Relaxed structures: Im-3m Mo(110) on I4122 CdAs2(110)

15 cells of Mo(110) on 4 of CdAs2(110), with [001] along [001]; the film is strained by +1.6% and −0.5% in the plane and −0.3% along its normal. The learned potential PET-MAD placed the film on the substrate, for up to three pairs of terminations. DFT then relaxed up to 6 Å on each side of the interface, with the rest of the substrate held and the rest of the film rigid, and the same atoms of each slab alone.

The interface (As64Cd32Mo90), relaxed in r2SCAN+rVV10:
186
Lattice="-9.4017 0 0 -4.7008 -11.3092 0 0 0 48" pbc="T T F"
Cd -9.381 -0.051 7.142
Cd -4.68 -0.051 7.142
As -8.767 -6.669 8.481
As -4.066 -6.669 8.481
As -10.038 -4.636 8.478
As -5.338 -4.636 8.478
As -12.241 -10.188 8.61
As -7.54 -10.188 8.61
As -6.566 -1.121 8.623
As -1.865 -1.121 8.623
Cd -10.473 -8.311 9.657
Cd -5.772 -8.311 9.657
Cd -8.332 -3.005 9.664
Cd -3.631 -3.005 9.664
As -13.525 -10.235 10.686
As -8.825 -10.235 10.686
As -7.667 -6.707 10.651
As -2.966 -6.707 10.651
As -11.137 -4.607 10.651
As -6.436 -4.607 10.651
As -5.271 -1.075 10.695
As -0.57 -1.075 10.695
Cd -9.402 -5.655 12.43
Cd -4.701 -5.655 12.43
Cd -7.051 0 12.43
Cd -2.35 0 12.43
As -9.989 -10.238 14.186
As -5.288 -10.238 14.186
As -11.165 -6.726 14.186
As -6.464 -6.726 14.186
As -7.639 -4.583 14.186
As -2.938 -4.583 14.186
As -8.814 -1.071 14.186
As -4.113 -1.071 14.186
Cd -8.227 -8.482 15.257
Cd -3.526 -8.482 15.257
Cd -5.876 -2.827 15.257
Cd -1.175 -2.827 15.257
As -11.164 -10.238 16.329
As -6.464 -10.238 16.329
As -9.989 -6.726 16.329
As -5.288 -6.726 16.329
As -8.814 -4.583 16.329
As -4.113 -4.583 16.329
As -7.639 -1.071 16.329
As -2.938 -1.071 16.329
Cd -7.051 -5.655 18.084
Cd -2.35 -5.655 18.084
Cd -4.701 0 18.084
Cd 0 0 18.084
As -12.34 -10.238 19.84
As -7.639 -10.238 19.84
As -8.814 -6.726 19.84
As -4.113 -6.726 19.84
As -9.989 -4.583 19.84
As -5.288 -4.583 19.84
As -6.464 -1.071 19.84
As -1.763 -1.071 19.84
Cd -10.577 -8.482 20.912
Cd -5.876 -8.482 20.912
Cd -8.226 -2.827 20.912
Cd -3.526 -2.827 20.912
As -13.515 -10.238 21.983
As -8.814 -10.238 21.983
As -7.639 -6.726 21.983
As -2.938 -6.726 21.983
As -11.165 -4.583 21.983
As -6.464 -4.583 21.983
As -5.288 -1.071 21.983
As -0.588 -1.071 21.983
Cd -7.065 -11.199 23.783
Cd -4.623 -5.598 23.764
Cd -9.352 -5.123 23.802
Cd -7.058 -0.08 23.782
As -7.478 -3.735 25.165
As -2.447 -5.13 25.251
Cd -5.068 -2.536 25.329
As -5.447 -9.872 25.393
As -10.896 -9.063 25.481
As -2.333 -2.711 25.519
As -9.442 -11.075 25.583
As -6.66 -6.011 25.609
Cd -8.894 -7.413 25.722
As -8.808 -0.566 25.725
Cd -6.541 -11.176 27.499
Cd -4.806 -8.541 27.603
Cd -8.166 -3.052 27.572
Cd -3.246 -5.73 27.654
As -7.936 -8.711 28.047
As -11.255 -8.579 27.987
As -1.801 -2.763 28.004
As -4.832 -0.058 28.033
As -6.338 -5.926 28.107
As -9.643 -5.739 28.091
As -4.984 -3.094 28.056
As -8.166 -0.062 28.067
Mo -11.12 -10.468 29.842
Mo -9.585 -8.112 29.931
Mo -3.283 -3.648 29.937
Mo -8.027 -10.467 29.978
Mo -4.854 -10.412 30.002
Mo -6.455 -8.156 30.01
Mo -12.71 -8.094 30.045
Mo -7.991 -5.861 30.026
Mo -9.619 -3.663 29.975
Mo -6.447 -3.672 30.016
Mo -4.824 -5.956 30.075
Mo -11.134 -5.907 30.106
Mo -8.001 -1.52 30.074
Mo -4.866 -1.462 30.107
Mo -1.741 -1.298 30.062
Mo -12.719 -10.431 32.163
Mo -9.58 -10.401 32.174
Mo -6.441 -10.399 32.198
Mo -11.143 -8.205 32.189
Mo -8.002 -8.165 32.176
Mo -4.865 -8.163 32.217
Mo -9.575 -5.926 32.225
Mo -6.429 -5.915 32.23
Mo -8.02 -3.688 32.222
Mo -4.873 -3.674 32.217
Mo -1.731 -3.642 32.202
Mo -9.576 -1.384 32.194
Mo -6.442 -1.371 32.194
Mo -3.296 -1.403 32.206
Mo -3.305 -5.894 32.253
Mo -11.14 -10.44 34.4
Mo -8.006 -10.432 34.382
Mo -4.868 -10.441 34.393
Mo -12.709 -8.185 34.398
Mo -9.575 -8.175 34.404
Mo -6.445 -8.172 34.409
Mo -11.136 -5.916 34.403
Mo -8.004 -5.922 34.414
Mo -4.866 -5.91 34.408
Mo -9.573 -3.647 34.391
Mo -6.444 -3.64 34.396
Mo -3.304 -3.644 34.42
Mo -8.013 -1.384 34.403
Mo -4.877 -1.385 34.402
Mo -1.744 -1.382 34.409
Mo -12.711 -10.435 36.618
Mo -9.577 -10.435 36.618
Mo -6.443 -10.435 36.618
Mo -11.144 -8.173 36.618
Mo -8.01 -8.173 36.618
Mo -4.876 -8.173 36.618
Mo -9.577 -5.912 36.618
Mo -6.443 -5.912 36.618
Mo -3.309 -5.912 36.618
Mo -8.01 -3.65 36.618
Mo -4.876 -3.65 36.618
Mo -1.742 -3.65 36.618
Mo -9.577 -1.388 36.618
Mo -6.443 -1.388 36.618
Mo -3.309 -1.388 36.618
Mo -11.141 -10.436 38.838
Mo -8.007 -10.436 38.838
Mo -4.873 -10.436 38.838
Mo -12.708 -8.174 38.838
Mo -9.574 -8.174 38.838
Mo -6.44 -8.174 38.838
Mo -11.141 -5.912 38.838
Mo -8.007 -5.912 38.838
Mo -4.873 -5.912 38.838
Mo -9.574 -3.65 38.838
Mo -6.44 -3.65 38.838
Mo -3.306 -3.65 38.838
Mo -8.007 -1.389 38.838
Mo -4.873 -1.389 38.838
Mo -1.739 -1.389 38.838
Mo -12.706 -10.438 40.935
Mo -9.572 -10.438 40.935
Mo -6.439 -10.438 40.935
Mo -11.14 -8.176 40.935
Mo -8.006 -8.176 40.935
Mo -4.872 -8.176 40.935
Mo -9.572 -5.915 40.935
Mo -6.439 -5.915 40.935
Mo -3.305 -5.915 40.935
Mo -8.006 -3.653 40.935
Mo -4.872 -3.653 40.935
Mo -1.738 -3.653 40.935
Mo -9.572 -1.391 40.935
Mo -6.439 -1.391 40.935
Mo -3.305 -1.391 40.935

The strained slab of Im-3m Mo(110) alone (Mo90), relaxed in r2SCAN+rVV10:
90
Lattice="-9.4017 0 0 -4.7008 -11.3092 0 0 0 24" pbc="T T F"
Mo -11.198 -10.415 6.571
Mo -8.064 -10.415 6.571
Mo -4.93 -10.415 6.571
Mo -12.765 -8.153 6.571
Mo -9.631 -8.153 6.571
Mo -6.497 -8.153 6.571
Mo -11.198 -5.891 6.571
Mo -8.064 -5.891 6.571
Mo -4.93 -5.891 6.571
Mo -9.631 -3.629 6.571
Mo -6.497 -3.629 6.571
Mo -3.363 -3.629 6.571
Mo -8.064 -1.367 6.571
Mo -4.93 -1.367 6.571
Mo -1.796 -1.367 6.571
Mo -12.765 -10.414 8.663
Mo -9.631 -10.414 8.663
Mo -6.497 -10.414 8.663
Mo -11.198 -8.152 8.663
Mo -8.064 -8.152 8.663
Mo -4.93 -8.152 8.663
Mo -9.631 -5.891 8.663
Mo -6.497 -5.891 8.663
Mo -3.363 -5.891 8.663
Mo -8.064 -3.629 8.663
Mo -4.93 -3.629 8.663
Mo -1.796 -3.629 8.663
Mo -9.631 -1.367 8.663
Mo -6.497 -1.367 8.663
Mo -3.363 -1.367 8.663
Mo -11.198 -10.415 10.884
Mo -8.064 -10.415 10.884
Mo -4.93 -10.415 10.884
Mo -12.765 -8.153 10.884
Mo -9.631 -8.153 10.884
Mo -6.497 -8.153 10.884
Mo -11.198 -5.891 10.884
Mo -8.064 -5.891 10.884
Mo -4.93 -5.891 10.884
Mo -9.631 -3.629 10.884
Mo -6.497 -3.629 10.884
Mo -3.363 -3.629 10.884
Mo -8.064 -1.367 10.884
Mo -4.93 -1.367 10.884
Mo -1.797 -1.367 10.884
Mo -12.765 -10.414 13.1
Mo -9.631 -10.414 13.1
Mo -6.497 -10.414 13.1
Mo -11.198 -8.152 13.1
Mo -8.064 -8.152 13.1
Mo -4.931 -8.152 13.1
Mo -9.631 -5.891 13.1
Mo -6.497 -5.891 13.1
Mo -3.364 -5.891 13.1
Mo -8.064 -3.629 13.1
Mo -4.931 -3.629 13.1
Mo -1.797 -3.629 13.1
Mo -9.631 -1.367 13.1
Mo -6.497 -1.367 13.1
Mo -3.364 -1.367 13.1
Mo -11.195 -10.415 15.32
Mo -8.061 -10.415 15.32
Mo -4.927 -10.415 15.32
Mo -12.762 -8.153 15.32
Mo -9.628 -8.153 15.32
Mo -6.494 -8.153 15.32
Mo -11.195 -5.891 15.32
Mo -8.061 -5.891 15.32
Mo -4.927 -5.891 15.32
Mo -9.628 -3.629 15.32
Mo -6.494 -3.629 15.32
Mo -3.36 -3.629 15.32
Mo -8.061 -1.368 15.32
Mo -4.927 -1.368 15.32
Mo -1.794 -1.368 15.32
Mo -12.761 -10.417 17.416
Mo -9.627 -10.417 17.416
Mo -6.493 -10.417 17.416
Mo -11.194 -8.155 17.416
Mo -8.06 -8.155 17.416
Mo -4.926 -8.155 17.416
Mo -9.627 -5.894 17.416
Mo -6.493 -5.894 17.416
Mo -3.359 -5.894 17.416
Mo -8.06 -3.632 17.416
Mo -4.926 -3.632 17.416
Mo -1.792 -3.632 17.416
Mo -9.627 -1.37 17.416
Mo -6.493 -1.37 17.416
Mo -3.359 -1.37 17.416
